Relaxed structures: P42/mnm GeO2(110) on C2/m Ga2O3(100)

2 cells of GeO2(110) on 2 of Ga2O3(100), with [001] along [001]; the film is strained by +1.0% and −2.3% in the plane and −0.2% along its normal. The learned potential PET-MAD placed the film on the substrate, for up to three pairs of terminations. DFT then relaxed up to 6 Å on each side of the interface, with the rest of the substrate held and the rest of the film rigid, and the same atoms of each slab alone.

The interface (32 Ga, 24 Ge and 96 O atoms), relaxed in r2SCAN+rVV10:
152
Lattice="0 5.807 0 -6.0793 0 0 0 0 56" pbc="T T F"
O -4.562 1.219 7.063
O -1.522 1.219 7.063
O -4.56 4.522 7.081
O -1.52 4.522 7.081
Ga -3.042 5.777 7.34
Ga -0.002 5.777 7.34
Ga -4.56 2.866 7.941
Ga -1.52 2.866 7.941
O -3.04 2.854 9.002
O 0 2.854 9.002
O -3.04 5.8 9.231
O 0 5.8 9.231
Ga -4.559 5.769 10.245
Ga -1.52 5.769 10.245
Ga -3.042 2.958 10.951
Ga -0.002 2.958 10.951
O -4.561 4.153 11.086
O -1.522 4.153 11.086
O -4.561 1.573 11.156
O -1.521 1.573 11.156
O -3.04 2.749 12.975
O 0 2.749 12.975
O -3.04 0.141 13.063
O 0 0.141 13.063
Ga -4.559 1.353 13.143
Ga -1.52 1.353 13.143
Ga -3.04 4.341 13.95
Ga 0 4.341 13.95
O -4.559 4.299 14.989
O -1.52 4.299 14.989
O -4.559 1.485 15.073
O -1.52 1.485 15.073
Ga -3.04 1.442 16.112
Ga 0 1.442 16.112
Ga -4.559 4.431 16.919
Ga -1.52 4.431 16.919
O -3.04 5.643 16.999
O 0 5.643 16.999
O -3.04 3.035 17.087
O 0 3.035 17.087
O -4.559 4.206 18.916
O -1.52 4.206 18.916
O -4.559 1.599 19.004
O -1.52 1.599 19.004
Ga -3.04 2.811 19.084
Ga 0 2.811 19.084
Ga -4.559 5.799 19.892
Ga -1.52 5.799 19.892
O -3.04 5.756 20.93
O 0 5.756 20.93
O -3.04 2.943 21.014
O 0 2.943 21.014
Ga -4.559 2.9 22.053
Ga -1.52 2.9 22.053
Ga -3.04 0.081 22.861
Ga 0 0.081 22.861
O -4.559 1.293 22.941
O -1.52 1.293 22.941
O -4.559 4.492 23.029
O -1.52 4.492 23.029
O -3.028 5.664 24.849
O -0.01 5.665 24.849
O -3.029 3.079 24.92
O -0.009 3.079 24.92
Ga -4.559 4.271 25.036
Ga -1.519 4.283 25.038
Ga -3.008 1.467 25.771
Ga -0.03 1.466 25.771
O -4.558 1.433 26.729
O -1.519 1.437 26.844
O -4.558 4.381 26.967
O -1.519 4.382 26.992
Ga -6.074 4.369 28.035
Ga -3.044 4.368 28.035
Ga -4.559 1.458 28.583
Ga -1.519 1.459 28.797
O -6.032 0.195 28.922
O -3.085 0.195 28.924
O -6.033 2.725 28.904
O -3.084 2.725 28.906
O -1.514 1.466 30.885
O -1.514 4.368 30.889
O -5.692 0.018 32.024
O -3.412 0.018 32.025
O -5.692 2.916 32.023
O -3.412 2.916 32.024
Ge -1.512 2.934 31.955
Ge -1.512 5.804 31.953
Ge -4.552 1.467 32.279
Ge -4.552 4.37 32.262
O -1.512 1.466 33.303
O -1.512 4.369 33.333
O -4.552 1.466 34.066
O -4.553 4.37 34.059
O -2.709 0.017 35.242
O -0.318 0.018 35.241
Ge -1.513 1.467 35.177
O -2.709 2.916 35.242
O -0.318 2.916 35.242
Ge -1.513 4.37 35.189
Ge -4.553 0.014 35.294
Ge -4.553 2.919 35.294
O -4.553 1.466 36.455
O -4.553 4.37 36.455
O -1.512 1.466 37.135
O -1.512 4.37 37.135
O -5.736 0.011 38.348
O -3.368 0.018 38.346
Ge -1.513 0.014 38.348
Ge -4.552 1.466 38.348
O -5.736 2.915 38.348
O -3.368 2.922 38.346
Ge -1.513 2.918 38.348
Ge -4.552 4.369 38.348
O -1.513 1.466 39.56
O -1.513 4.37 39.56
O -4.552 1.466 40.24
O -4.552 4.37 40.24
Ge -4.552 0.014 41.454
O -2.696 0.011 41.454
O -0.329 0.018 41.452
Ge -1.512 1.466 41.454
Ge -4.552 2.918 41.454
O -2.696 2.915 41.454
O -0.329 2.922 41.452
Ge -1.512 4.369 41.454
O -4.553 1.466 42.666
O -4.553 4.37 42.666
O -1.512 1.466 43.346
O -1.512 4.37 43.346
Ge -1.514 0.014 44.499
Ge -1.514 2.918 44.499
O -5.752 0.014 44.559
O -3.356 0.014 44.556
Ge -4.553 1.465 44.617
O -5.752 2.918 44.559
O -3.356 2.918 44.556
Ge -4.553 4.369 44.617
O -1.516 1.466 45.74
O -1.516 4.37 45.74
O -4.553 1.465 46.481
O -4.553 4.369 46.481
Ge -1.513 1.466 47.525
Ge -1.513 4.369 47.525
O -2.643 0.016 47.827
O -0.382 0.016 47.825
O -2.643 2.919 47.827
O -0.382 2.919 47.825
Ge -4.552 0.015 47.862
Ge -4.552 2.919 47.862
O -4.553 1.467 48.926
O -4.553 4.371 48.926

The strained slab of P42/mnm GeO2(110) alone (24 Ge and 48 O atoms), relaxed in r2SCAN+rVV10:
72
Lattice="0 5.807 0 -6.0793 0 0 0 0 32" pbc="T T F"
O -1.51 1.468 6.967
O -1.51 4.372 6.968
Ge -1.51 0.017 8.023
Ge -1.51 2.92 8.023
O -5.685 0.017 8.09
O -3.415 0.017 8.09
O -5.685 2.92 8.089
O -3.415 2.92 8.089
Ge -4.55 1.468 8.374
Ge -4.55 4.372 8.374
O -1.511 1.468 9.416
O -1.51 4.372 9.416
O -4.55 1.468 10.159
O -4.55 4.371 10.159
O -2.708 0.016 11.344
O -0.313 0.016 11.344
Ge -1.51 1.468 11.272
O -2.708 2.919 11.344
O -0.313 2.919 11.344
Ge -1.51 4.371 11.272
Ge -4.55 0.016 11.398
Ge -4.55 2.919 11.398
O -4.55 1.468 12.554
O -4.55 4.371 12.554
O -1.509 1.468 13.234
O -1.509 4.371 13.234
O -5.733 0.013 14.447
O -3.365 0.02 14.445
Ge -1.51 0.016 14.447
Ge -4.549 1.467 14.447
O -5.733 2.916 14.447
O -3.365 2.923 14.445
Ge -1.51 2.919 14.447
Ge -4.549 4.37 14.447
O -1.51 1.468 15.659
O -1.51 4.371 15.659
O -4.549 1.468 16.34
O -4.549 4.371 16.34
Ge -4.549 0.016 17.553
O -2.693 0.013 17.553
O -0.326 0.02 17.551
Ge -1.509 1.467 17.553
Ge -4.549 2.919 17.553
O -2.693 2.916 17.553
O -0.326 2.923 17.551
Ge -1.509 4.37 17.553
O -4.55 1.468 18.765
O -4.55 4.371 18.765
O -1.509 1.468 19.445
O -1.509 4.371 19.445
Ge -1.511 0.015 20.598
Ge -1.511 2.919 20.598
O -5.749 0.015 20.658
O -3.353 0.015 20.655
Ge -4.55 1.466 20.716
O -5.749 2.919 20.658
O -3.353 2.919 20.655
Ge -4.55 4.37 20.716
O -1.513 1.468 21.839
O -1.513 4.371 21.839
O -4.55 1.467 22.58
O -4.55 4.37 22.58
Ge -1.51 1.467 23.624
Ge -1.51 4.371 23.624
O -2.64 0.017 23.926
O -0.379 0.017 23.924
O -2.64 2.92 23.926
O -0.379 2.92 23.924
Ge -4.549 0.017 23.961
Ge -4.549 2.92 23.961
O -4.55 1.469 25.026
O -4.55 4.372 25.026
